Relaxed structures from a DFT study of Si on C's site near the interface of SiO2 on the polar faces of 4H-SiC

They can include metastable forms and reference structures, such as a clean host or a free molecule. Learned potentials proposed many of the starting structures, and made any amorphous part.

A periodic cell (C90H8O63Si121, charge +4), relaxed in r2SCAN:
282
Lattice="11.0972 0 0 -0.4268 11.089 0 -0.8096 0.6209 25.9901" pbc="T T T"
C 4.058 4.637 0.462
C 4.932 1.658 0.572
C 6.183 6.846 0.626
C 3.173 7.621 0.555
C 10.854 0.107 0.724
C 7.965 1.039 0.691
C 1.885 2.384 0.725
C 7.03 3.885 0.734
C 0.955 5.283 0.668
C 9.192 6.043 0.749
C 0.159 8.277 0.716
C 8.276 9.024 0.661
C 5.305 9.818 0.713
C 2.316 10.564 0.686
C 10.009 3.04 0.75
Si 2.758 5.868 1.12
Si 3.626 2.909 1.185
Si 5.735 5.132 1.243
Si 4.894 8.073 1.222
Si 1.871 8.817 1.225
Si 7.025 10.323 1.221
Si 1.46 0.657 1.331
Si 6.583 2.177 1.298
Si 7.847 7.336 1.312
Si 9.973 9.504 1.331
Si 4.036 11.074 1.252
Si 0.591 3.566 1.355
Si 8.731 4.301 1.354
Si -0.231 6.606 1.405
Si 9.634 1.359 1.463
C 3.62 2.906 3.131
C 2.744 5.846 3.098
C 4.907 8.041 3.104
C 1.856 8.788 3.111
C 4.048 11.081 3.125
C 1.473 0.664 3.231
C 6.598 2.156 3.197
C 0.616 3.607 3.238
C 8.732 4.355 3.231
C 5.73 5.111 3.16
C 7.877 7.312 3.201
C 9.994 9.516 3.225
C 7.029 10.31 3.164
C 9.603 1.385 3.306
C -0.232 6.566 3.252
Si 3.598 9.316 3.534
Si 6.168 0.442 3.817
Si 3.189 1.185 3.807
Si 5.309 3.388 3.806
Si 2.338 4.125 3.792
Si 7.436 5.59 3.825
Si 4.448 6.341 3.772
Si 1.485 7.075 3.809
Si 6.585 8.57 3.787
Si 0.615 10.022 3.831
Si 0.212 1.889 3.896
Si 8.3 2.632 3.862
Si 10.439 4.836 3.865
Si 9.576 7.808 3.86
Si 8.723 10.751 3.87
C 6.225 0.477 5.732
C 3.181 1.206 5.737
C 5.319 3.377 5.724
C 2.337 4.127 5.718
C 7.444 5.591 5.73
C 4.452 6.314 5.706
C 1.433 7.014 5.725
C 6.611 8.564 5.713
Si 3.588 9.327 5.709
C 0.209 1.887 5.78
C 8.319 2.642 5.752
C 10.431 4.827 5.752
C 9.586 7.8 5.753
C 0.592 10.03 5.751
C 8.721 10.757 5.762
Si 1.489 0.662 6.404
Si 9.59 1.396 6.383
Si 6.633 2.173 6.379
Si 3.617 2.924 6.389
Si 0.638 3.616 6.378
Si 8.736 4.351 6.371
Si 5.757 5.075 6.368
Si 2.748 5.829 6.388
Si -0.251 6.528 6.374
Si 7.897 7.298 6.371
Si 9.981 9.525 6.403
Si 7.025 10.29 6.4
Si 4.568 0.184 6.511
Si 5.082 7.866 6.505
Si 1.669 8.679 6.507
C 7.861 7.332 8.247
C 1.482 0.669 8.293
C 9.579 1.393 8.261
C 6.587 2.136 8.268
C 3.616 2.893 8.292
C 0.643 3.627 8.263
C 8.729 4.359 8.253
C 5.727 5.113 8.253
C 2.755 5.843 8.284
C -0.221 6.577 8.255
C 4.901 8.049 8.333
C 10.006 9.534 8.289
C 7.014 10.284 8.29
C 1.868 8.782 8.353
C 4.05 11.064 8.363
Si 7.881 0.923 8.936
Si 1.912 2.402 8.941
Si 10.039 3.107 8.867
Si 7.001 3.857 8.862
Si 4.031 4.611 8.942
Si 1.048 5.341 8.932
Si 9.164 6.106 8.851
Si 8.295 9.049 8.926
Si 2.326 10.531 8.943
Si -0.663 11.267 8.924
Si 4.896 1.689 9.005
Si 6.191 6.805 8.952
Si 3.176 7.551 8.96
Si 0.163 8.287 8.963
Si 5.324 9.798 8.963
C 10.05 3.097 10.737
C 6.981 3.852 10.711
C 9.158 6.122 10.698
C 7.876 0.926 10.845
C 1.908 2.414 10.846
C 4.035 4.617 10.845
C 1.049 5.347 10.84
C 6.17 6.827 10.826
C 0.175 8.292 10.835
C 8.29 9.048 10.816
C 2.325 10.526 10.825
C -0.67 11.277 10.815
C 4.882 1.669 10.912
C 3.19 7.57 10.852
C 5.309 9.787 10.854
Si 8.718 4.368 11.136
Si 1.467 0.683 11.442
Si 5.763 5.094 11.434
Si -0.266 6.561 11.448
Si 7.881 7.308 11.434
Si 10.001 9.553 11.441
Si 9.582 1.43 11.494
Si 6.607 2.172 11.502
Si 3.594 2.914 11.549
Si 0.601 3.628 11.495
Si 2.757 5.85 11.5
Si 4.896 8.067 11.512
Si 1.885 8.806 11.461
Si 7.016 10.288 11.482
Si 4.016 11.007 11.52
C 8.758 4.319 12.861
C 1.48 0.677 13.29
C 5.825 5.073 13.302
C -0.285 6.529 13.34
C 7.908 7.263 13.318
C 1.876 8.795 13.325
C 10.016 9.558 13.3
C 6.626 2.174 13.423
C 0.571 3.625 13.433
C 2.786 5.859 13.394
C 4.923 8.053 13.436
C 7.023 10.277 13.358
C 4.019 10.977 13.427
C 9.589 1.447 13.459
C 3.585 2.925 13.497
Si 8.352 2.878 13.942
Si 10.197 4.796 13.908
Si 7.633 5.441 13.853
Si 9.595 7.821 13.908
Si 0.613 10.054 13.938
Si 6.162 0.428 14.02
Si 3.161 1.152 14.012
Si 0.228 1.879 14.044
Si 5.346 3.415 14.025
Si 4.552 6.302 13.98
Si 1.417 7.079 13.955
Si 6.659 8.532 14.019
Si 8.725 10.781 13.988
Si 2.24 4.203 14.102
Si 3.549 9.219 14.089
C 8.711 4.416 15.186
H 1.25 7.155 15.398
O 9.535 7.957 15.527
O 6.038 0.418 15.618
O 2.96 1.024 15.629
O 5.522 3.634 15.639
O 4.804 6.161 15.589
O 6.991 8.565 15.634
O 0.664 10.227 15.57
O 8.73 10.525 15.605
O 0.446 1.677 15.684
O 1.962 4.493 15.695
O 3.313 8.93 15.681
Si 8.483 9.018 16.199
Si 1.534 0.554 16.28
H 8.683 4.463 16.272
Si 5.18 4.916 16.586
O 2.429 6.747 17.118
Si 6.229 0.738 17.192
H 10.454 1.845 17.194
Si 2.377 5.133 17.151
Si 3.073 8.241 17.164
O 7.464 1.773 17.295
O 3.858 4.558 17.43
O 6.266 5.291 17.704
O 4.896 1.451 17.782
O 4.546 8.168 17.797
O 8.748 8.974 17.756
O 1.652 0.431 17.868
O 6.092 10.389 17.887
O 10.017 1.534 17.995
O 2.086 9.119 18.087
Si 8.597 2.166 18.389
O 1.475 4.564 18.358
O 8.712 3.789 18.491
O 8.945 6.488 18.701
Si 5.574 9.056 18.665
Si 8.38 7.982 18.983
Si 1.464 10.326 18.976
O 6.768 8.053 19.078
Si 4.559 2.211 19.182
O 2.994 2.593 19.291
Si 5.889 5.038 19.312
O 5.492 3.48 19.442
Si 8.709 5.08 19.48
O 0.033 10.012 19.636
Si 1.878 3.679 19.677
O 8.12 1.474 19.773
H 4.836 5.929 19.787
O 4.821 9.547 19.989
O 0.535 2.964 20.233
O 7.249 5.224 20.168
O 2.475 10.664 20.212
O 4.955 1.155 20.331
O 9.031 8.58 20.32
O 9.825 4.868 20.621
Si 4.033 10.754 20.688
Si 10.069 9.712 20.813
O 2.429 4.645 20.89
Si 8.652 1.184 21.263
Si -0.523 3.599 21.294
O 9.239 11.01 21.302
O 9.494 2.494 21.735
O 1.037 6.717 21.714
O -0.234 9.071 22.078
O 7.348 0.929 22.212
Si 1.626 5.266 22.152
O 4.503 10.644 22.241
O 0.384 4.246 22.509
Si 0.185 7.664 22.704
Si 5.616 11.516 23.037
O 9.95 6.819 23.163
O 2.496 5.561 23.5
O 5.237 1.576 23.816
O 1.127 7.923 24.013
O 4.082 3.716 24.144
O 8.809 4.465 24.077
O 3.955 8.184 24.219
O 6.713 8.231 24.232
O 2.611 1.598 24.31
O 9.768 2.036 24.295
O 5.09 5.977 24.26
O 2.404 10.12 24.284
O 8.713 10.37 24.302
O 6.15 10.648 24.296
O -0.004 11.231 24.279
Si 9.577 5.877 24.393
Si 3.671 5.19 24.535
Si 4.066 2.224 24.667
Si 5.342 7.503 24.735
Si 2.447 8.557 24.677
Si 7.317 9.67 24.778
Si 1.5 11.323 24.819
Si 9.636 11.621 24.83
Si 8.792 3.117 25
O 7.443 2.129 25.303
O -0.121 5.709 25.266
O 8.561 6.764 25.334
H 0.988 3.018 25.618
H 6.255 4.496 25.628
H -0.72 8.829 25.614
H 4.489 10.456 25.609

A periodic cell (C90H8O63Si121), relaxed in r2SCAN:
282
Lattice="11.0972 0 0 -0.4268 11.089 0 -0.8096 0.6209 25.9901" pbc="T T T"
C 4.066 4.64 0.475
C 4.937 1.657 0.587
C 6.176 6.85 0.64
C 3.171 7.622 0.578
C 10.852 0.109 0.743
C 7.963 1.039 0.719
C 1.888 2.383 0.742
C 7.04 3.889 0.749
C 0.972 5.3 0.709
C 0.154 8.278 0.735
C 8.269 9.025 0.676
C 5.304 9.818 0.733
C 2.314 10.563 0.707
C 10.016 3.049 0.769
C 9.182 6.06 0.792
Si 2.756 5.856 1.143
Si 3.629 2.906 1.206
Si 7.029 10.319 1.248
Si 6.598 2.178 1.317
Si 5.746 5.128 1.262
Si 7.856 7.315 1.324
Si 4.897 8.069 1.255
Si 1.864 8.809 1.254
Si 9.975 9.495 1.35
Si 4.039 11.069 1.282
Si 1.462 0.658 1.356
Si 0.608 3.578 1.369
Si 8.74 4.314 1.372
Si -0.23 6.582 1.409
Si 9.635 1.362 1.479
C 3.623 2.909 3.14
C 2.753 5.85 3.11
C 4.907 8.044 3.12
C 1.858 8.794 3.128
C 4.043 11.081 3.143
C 1.471 0.666 3.245
C 6.597 2.155 3.209
C 0.621 3.609 3.25
C 8.738 4.353 3.245
C 5.736 5.11 3.168
C 7.877 7.312 3.211
C 9.989 9.517 3.236
C 7.026 10.309 3.177
C 9.603 1.385 3.317
C -0.227 6.568 3.264
Si 3.602 9.31 3.578
Si 6.166 0.437 3.836
Si 3.189 1.19 3.832
Si 5.315 3.388 3.824
Si 2.343 4.134 3.808
Si 7.442 5.59 3.839
Si 4.459 6.339 3.798
Si 1.488 7.076 3.825
Si 6.593 8.56 3.814
Si 0.212 1.894 3.91
Si 8.301 2.633 3.876
Si 10.444 4.841 3.878
Si 9.581 7.799 3.872
Si 0.609 10.02 3.855
Si 8.718 10.748 3.885
C 6.208 0.467 5.742
C 3.163 1.251 5.748
C 5.324 3.366 5.734
C 2.336 4.154 5.726
C 7.452 5.587 5.739
C 4.482 6.276 5.717
C 1.445 7.034 5.735
C 6.659 8.54 5.726
Si 3.604 9.312 5.748
C 0.199 1.899 5.787
C 8.313 2.643 5.761
C 10.433 4.835 5.761
C 9.601 7.798 5.762
C 0.543 10.047 5.763
C 8.696 10.762 5.771
Si 1.478 0.673 6.398
Si 9.578 1.397 6.383
Si 6.617 2.159 6.376
Si 3.604 2.941 6.383
Si 0.64 3.631 6.377
Si 8.734 4.357 6.372
Si 5.749 5.075 6.36
Si 2.763 5.859 6.378
Si -0.234 6.547 6.371
Si 7.903 7.31 6.364
Si 9.964 9.54 6.397
Si 7.001 10.278 6.392
Si 4.515 0.179 6.486
Si 5.056 7.901 6.461
Si 1.672 8.737 6.481
C 7.869 7.327 8.25
C 1.478 0.674 8.293
C 9.576 1.393 8.26
C 6.587 2.136 8.27
C 3.616 2.902 8.293
C 0.646 3.632 8.261
C 8.734 4.358 8.256
C 5.735 5.109 8.255
C 2.76 5.852 8.283
C -0.217 6.58 8.257
C 4.917 8.038 8.338
C 9.998 9.536 8.291
C 7.008 10.282 8.29
C 1.862 8.79 8.352
C 4.043 11.071 8.361
Si 9.165 6.11 8.846
Si 7.873 0.921 8.925
Si 1.912 2.408 8.931
Si 10.041 3.108 8.859
Si 7 3.86 8.856
Si 4.036 4.621 8.931
Si 1.053 5.35 8.92
Si 6.185 6.814 8.94
Si 3.185 7.567 8.937
Si 8.288 9.046 8.917
Si 5.311 9.791 8.942
Si 2.324 10.533 8.935
Si -0.667 11.267 8.916
Si 4.89 1.688 8.99
Si 0.167 8.295 8.952
C 10.051 3.098 10.724
C 6.988 3.851 10.71
C 9.162 6.119 10.698
C 7.876 0.925 10.841
C 1.909 2.414 10.843
C 4.039 4.619 10.843
C 1.051 5.348 10.835
C 6.176 6.823 10.828
C 3.19 7.573 10.844
C 0.175 8.294 10.833
C 8.289 9.047 10.817
C 5.307 9.789 10.848
C 2.323 10.53 10.824
C -0.67 11.276 10.813
C 4.883 1.671 10.908
Si 8.734 4.356 11.129
Si 1.47 0.681 11.428
Si 5.774 5.091 11.423
Si -0.262 6.56 11.43
Si 7.886 7.3 11.423
Si 1.89 8.804 11.442
Si 10.004 9.548 11.426
Si 9.586 1.429 11.469
Si 6.61 2.17 11.482
Si 3.599 2.913 11.527
Si 0.604 3.626 11.472
Si 2.763 5.85 11.477
Si 4.902 8.062 11.488
Si 7.017 10.283 11.463
Si 4.019 11.007 11.5
C 8.739 4.341 12.854
C 1.475 0.682 13.286
C 5.815 5.08 13.303
C -0.287 6.535 13.332
C 7.903 7.275 13.319
C 1.874 8.801 13.317
C 10.011 9.566 13.296
C 6.622 2.18 13.415
C 0.564 3.63 13.429
C 2.781 5.864 13.384
C 4.918 8.058 13.432
C 7.019 10.284 13.353
C 4.017 10.985 13.421
C 9.584 1.457 13.451
C 3.58 2.928 13.489
Si 7.637 5.44 13.831
Si 8.356 2.882 13.913
Si 10.195 4.795 13.882
Si 1.42 7.078 13.925
Si 9.596 7.821 13.884
Si 0.615 10.051 13.911
Si 6.166 0.429 13.989
Si 3.161 1.152 13.985
Si 0.225 1.879 14.013
Si 5.346 3.414 13.995
Si 4.552 6.302 13.951
Si 6.66 8.531 13.993
Si 8.726 10.785 13.958
Si 2.244 4.2 14.067
Si 3.554 9.221 14.055
C 8.721 4.408 15.18
H 1.261 7.155 15.371
O 9.538 7.961 15.516
O 6.046 0.425 15.604
O 2.957 1.033 15.617
O 5.505 3.625 15.628
O 4.784 6.166 15.583
O 6.985 8.574 15.627
O 0.668 10.221 15.559
O 8.728 10.534 15.592
O 0.43 1.67 15.675
O 1.986 4.486 15.683
O 3.321 8.947 15.672
Si 1.53 0.554 16.245
Si 8.482 9.023 16.162
H 8.702 4.449 16.265
Si 5.178 4.917 16.551
H 10.4 1.768 17.097
Si 2.39 5.136 17.121
O 2.434 6.753 17.122
Si 3.075 8.248 17.131
Si 6.215 0.751 17.163
O 7.443 1.79 17.313
O 3.87 4.572 17.438
O 6.267 5.288 17.68
O 8.745 8.978 17.73
O 1.65 0.427 17.846
O 4.881 1.464 17.76
O 4.541 8.177 17.796
O 6.073 10.413 17.892
O 10.012 1.546 17.956
O 2.092 9.114 18.084
O 1.485 4.579 18.341
Si 8.599 2.165 18.381
O 8.712 3.787 18.516
O 8.941 6.492 18.705
Si 5.568 9.069 18.652
Si 8.38 7.996 18.957
Si 1.471 10.332 18.954
O 6.768 8.069 19.067
Si 4.551 2.219 19.16
O 2.988 2.602 19.291
Si 5.879 5.043 19.277
O 5.485 3.486 19.436
Si 8.698 5.086 19.487
O 0.049 10.016 19.643
Si 1.875 3.701 19.663
O 8.15 1.462 19.77
H 4.829 5.937 19.755
O 4.827 9.548 19.991
O 0.523 2.992 20.208
O 7.228 5.236 20.153
O 2.486 10.676 20.19
O 4.961 1.16 20.302
O 9.034 8.593 20.295
O 9.805 4.877 20.638
Si 4.043 10.765 20.683
Si 10.081 9.704 20.816
O 2.429 4.657 20.88
Si 8.662 1.178 21.27
Si -0.522 3.61 21.297
O 9.251 11.004 21.303
O 9.507 2.49 21.726
O 1.032 6.709 21.724
O -0.236 9.044 22.073
O 7.345 0.934 22.197
Si 1.64 5.266 22.165
O 4.511 10.668 22.232
O 0.403 4.233 22.497
Si 0.183 7.646 22.737
Si 5.62 11.533 23.056
O 9.956 6.803 23.187
O 2.517 5.555 23.494
O 5.231 1.599 23.802
O 1.14 7.918 24.019
O 8.834 4.458 24.081
O 4.069 3.715 24.154
O 3.946 8.182 24.23
O 6.685 8.258 24.228
O 2.624 1.582 24.318
O 9.774 2.039 24.303
O 5.085 5.985 24.261
O 2.386 10.114 24.293
O 8.704 10.385 24.309
O 6.157 10.667 24.297
O -0.005 11.239 24.294
Si 9.585 5.878 24.453
Si 3.674 5.191 24.573
Si 4.068 2.227 24.701
Si 2.447 8.558 24.722
Si 5.337 7.507 24.768
Si 7.313 9.677 24.811
Si 1.497 11.321 24.856
Si 9.634 11.629 24.865
Si 8.803 3.123 25.031
O 7.454 2.135 25.31
O -0.099 5.67 25.269
O 8.53 6.753 25.331
H 0.992 3.014 25.636
H 6.267 4.501 25.644
H -0.728 8.838 25.633
H 4.484 10.456 25.631

A periodic cell (C90H8O63Si121, charge +1, net moment 1 μB), relaxed in r2SCAN:
282
Lattice="11.0972 0 0 -0.4268 11.089 0 -0.8096 0.6209 25.9901" pbc="T T T"
C 4.064 4.637 0.471
C 4.936 1.656 0.582
C 6.175 6.848 0.636
C 3.17 7.618 0.571
C 10.851 0.107 0.739
C 7.962 1.038 0.714
C 1.887 2.381 0.737
C 7.038 3.888 0.746
C 0.97 5.298 0.704
C 0.153 8.276 0.73
C 8.269 9.023 0.672
C 5.305 9.817 0.727
C 2.314 10.56 0.702
C 10.014 3.047 0.767
C 9.181 6.058 0.788
Si 2.755 5.853 1.13
Si 3.629 2.904 1.195
Si 4.895 8.067 1.238
Si 1.864 8.806 1.24
Si 7.03 10.319 1.236
Si 1.462 0.656 1.345
Si 6.596 2.177 1.308
Si 5.743 5.128 1.252
Si 7.854 7.315 1.316
Si 9.974 9.494 1.34
Si 4.039 11.069 1.268
Si 0.605 3.575 1.36
Si 8.739 4.312 1.365
Si -0.231 6.58 1.401
Si 9.635 1.361 1.472
C 3.623 2.905 3.137
C 2.75 5.845 3.107
C 4.906 8.042 3.114
C 1.857 8.788 3.121
C 4.046 11.08 3.136
C 1.473 0.662 3.241
C 6.597 2.156 3.206
C 0.62 3.605 3.247
C 8.735 4.353 3.243
C 5.732 5.11 3.166
C 7.873 7.313 3.209
C 9.992 9.515 3.233
C 7.027 10.309 3.174
C 9.603 1.383 3.314
C -0.23 6.566 3.261
Si 3.599 9.311 3.551
Si 6.169 0.44 3.827
Si 3.191 1.185 3.82
Si 5.313 3.388 3.815
Si 2.34 4.127 3.8
Si 7.439 5.59 3.832
Si 4.452 6.339 3.783
Si 1.484 7.069 3.815
Si 6.589 8.564 3.798
Si 0.612 10.017 3.842
Si 0.213 1.89 3.903
Si 8.302 2.632 3.87
Si 10.442 4.837 3.872
Si 9.578 7.799 3.863
Si 8.722 10.748 3.878
C 6.222 0.475 5.738
C 3.177 1.222 5.744
C 5.321 3.373 5.731
C 2.338 4.135 5.723
C 7.446 5.589 5.736
C 4.463 6.299 5.713
C 1.436 7.016 5.731
C 6.626 8.556 5.722
Si 3.593 9.323 5.725
C 0.207 1.889 5.784
C 8.318 2.642 5.758
C 10.432 4.827 5.758
C 9.59 7.797 5.758
C 0.576 10.032 5.758
C 8.713 10.757 5.767
Si 1.486 0.664 6.403
Si 9.586 1.394 6.384
Si 6.628 2.168 6.38
Si 3.612 2.928 6.388
Si 0.639 3.62 6.379
Si 8.735 4.353 6.374
Si 5.753 5.075 6.367
Si 2.752 5.838 6.386
Si -0.247 6.534 6.374
Si 7.897 7.303 6.37
Si 9.975 9.529 6.402
Si 7.016 10.287 6.399
Si 4.552 0.18 6.503
Si 5.072 7.876 6.493
Si 1.671 8.692 6.499
C 7.863 7.329 8.249
C 1.481 0.669 8.293
C 9.579 1.391 8.259
C 6.587 2.136 8.269
C 3.617 2.896 8.293
C 0.645 3.627 8.26
C 8.732 4.358 8.254
C 5.73 5.111 8.255
C 2.757 5.845 8.284
C -0.22 6.576 8.256
C 4.905 8.045 8.335
C 10.003 9.533 8.29
C 7.012 10.282 8.291
C 1.866 8.783 8.353
C 4.048 11.067 8.363
Si 7.878 0.923 8.932
Si 1.911 2.404 8.937
Si 10.041 3.105 8.864
Si 7.001 3.858 8.862
Si 4.033 4.614 8.939
Si 1.048 5.343 8.928
Si 9.163 6.106 8.852
Si 6.188 6.808 8.95
Si 8.291 9.047 8.925
Si 2.325 10.531 8.941
Si -0.666 11.266 8.921
Si 4.893 1.689 9
Si 3.177 7.556 8.953
Si 0.163 8.29 8.96
Si 5.318 9.797 8.957
C 10.05 3.097 10.725
C 6.986 3.851 10.71
C 9.16 6.119 10.698
C 7.876 0.925 10.842
C 1.909 2.412 10.844
C 4.037 4.616 10.844
C 1.05 5.346 10.837
C 6.173 6.825 10.827
C 3.19 7.57 10.848
C 0.176 8.292 10.834
C 8.29 9.046 10.817
C 2.325 10.527 10.824
C -0.669 11.275 10.813
C 4.883 1.669 10.909
C 5.309 9.787 10.851
Si 8.733 4.354 11.134
Si 1.47 0.679 11.434
Si 5.771 5.089 11.429
Si -0.263 6.558 11.437
Si 7.886 7.301 11.429
Si 10.005 9.548 11.433
Si 9.587 1.428 11.477
Si 6.61 2.169 11.49
Si 3.597 2.91 11.535
Si 0.603 3.623 11.48
Si 2.761 5.846 11.487
Si 4.9 8.062 11.5
Si 1.89 8.802 11.451
Si 7.019 10.284 11.471
Si 4.019 11.005 11.509
C 8.738 4.34 12.857
C 1.475 0.681 13.287
C 5.814 5.08 13.303
C -0.288 6.534 13.334
C 7.901 7.273 13.319
C 1.874 8.8 13.32
C 10.011 9.564 13.297
C 6.621 2.179 13.417
C 0.563 3.628 13.429
C 2.78 5.862 13.387
C 4.917 8.057 13.434
C 7.019 10.283 13.355
C 4.016 10.983 13.423
C 9.583 1.456 13.453
C 3.579 2.926 13.49
Si 7.636 5.439 13.835
Si 8.356 2.881 13.918
Si 10.194 4.793 13.887
Si 1.419 7.077 13.931
Si 9.595 7.82 13.888
Si 0.615 10.051 13.917
Si 6.165 0.429 13.995
Si 3.161 1.15 13.99
Si 0.225 1.877 14.019
Si 5.345 3.413 14
Si 4.551 6.301 13.958
Si 6.66 8.531 13.999
Si 8.726 10.783 13.964
Si 2.242 4.199 14.074
Si 3.552 9.22 14.063
C 8.72 4.408 15.182
H 1.257 7.154 15.377
O 9.536 7.96 15.517
O 6.041 0.425 15.606
O 2.957 1.031 15.619
O 5.506 3.626 15.629
O 4.787 6.165 15.584
O 6.986 8.572 15.628
O 0.667 10.222 15.56
O 8.728 10.532 15.595
O 0.432 1.67 15.676
O 1.982 4.485 15.684
O 3.32 8.943 15.674
Si 8.482 9.021 16.17
Si 1.531 0.554 16.252
H 8.7 4.449 16.268
Si 5.178 4.916 16.558
H 10.407 1.776 17.115
Si 2.387 5.134 17.126
O 2.433 6.75 17.119
Si 3.074 8.245 17.138
Si 6.219 0.746 17.168
O 7.447 1.785 17.308
O 3.867 4.568 17.436
O 6.267 5.287 17.684
O 8.747 8.975 17.735
O 1.65 0.426 17.85
O 4.885 1.455 17.769
O 4.541 8.174 17.797
O 6.081 10.404 17.886
O 10.011 1.536 17.964
O 2.089 9.113 18.083
O 1.482 4.574 18.343
Si 8.598 2.162 18.382
O 8.715 3.784 18.51
O 8.943 6.489 18.702
Si 5.572 9.065 18.653
Si 8.381 7.99 18.961
Si 1.47 10.329 18.958
O 6.769 8.063 19.067
Si 4.553 2.216 19.167
O 2.989 2.598 19.29
Si 5.882 5.041 19.284
O 5.487 3.484 19.436
Si 8.701 5.082 19.484
O 0.047 10.015 19.642
Si 1.875 3.694 19.664
O 8.141 1.463 19.77
H 4.832 5.935 19.761
O 4.832 9.552 19.989
O 0.526 2.983 20.212
O 7.234 5.231 20.154
O 2.486 10.67 20.193
O 4.957 1.161 20.315
O 9.035 8.586 20.299
O 9.81 4.873 20.634
Si 4.042 10.762 20.684
Si 10.079 9.703 20.814
O 2.429 4.653 20.88
Si 8.66 1.177 21.266
Si -0.522 3.605 21.295
O 9.248 11.002 21.301
O 9.505 2.488 21.727
O 1.032 6.709 21.721
O -0.237 9.048 22.075
O 7.347 0.93 22.201
Si 1.636 5.264 22.16
O 4.511 10.658 22.234
O 0.4 4.233 22.498
Si 0.181 7.647 22.729
Si 5.62 11.527 23.05
O 9.954 6.805 23.184
O 2.513 5.555 23.493
O 5.232 1.593 23.802
O 1.135 7.916 24.018
O 8.826 4.46 24.081
O 4.072 3.714 24.151
O 3.946 8.18 24.226
O 6.688 8.254 24.226
O 2.621 1.584 24.316
O 9.775 2.039 24.302
O 5.087 5.981 24.261
O 2.389 10.113 24.289
O 8.706 10.381 24.308
O 6.156 10.665 24.299
O -0.006 11.237 24.291
Si 9.583 5.879 24.444
Si 3.673 5.19 24.561
Si 4.068 2.224 24.69
Si 2.445 8.554 24.708
Si 5.338 7.505 24.758
Si 7.313 9.675 24.802
Si 1.497 11.319 24.845
Si 9.633 11.628 24.856
Si 8.8 3.123 25.023
O 7.453 2.134 25.309
O -0.103 5.664 25.267
O 8.533 6.755 25.331
H 0.991 3.013 25.631
H 6.264 4.502 25.641
H -0.729 8.834 25.629
H 4.487 10.455 25.624
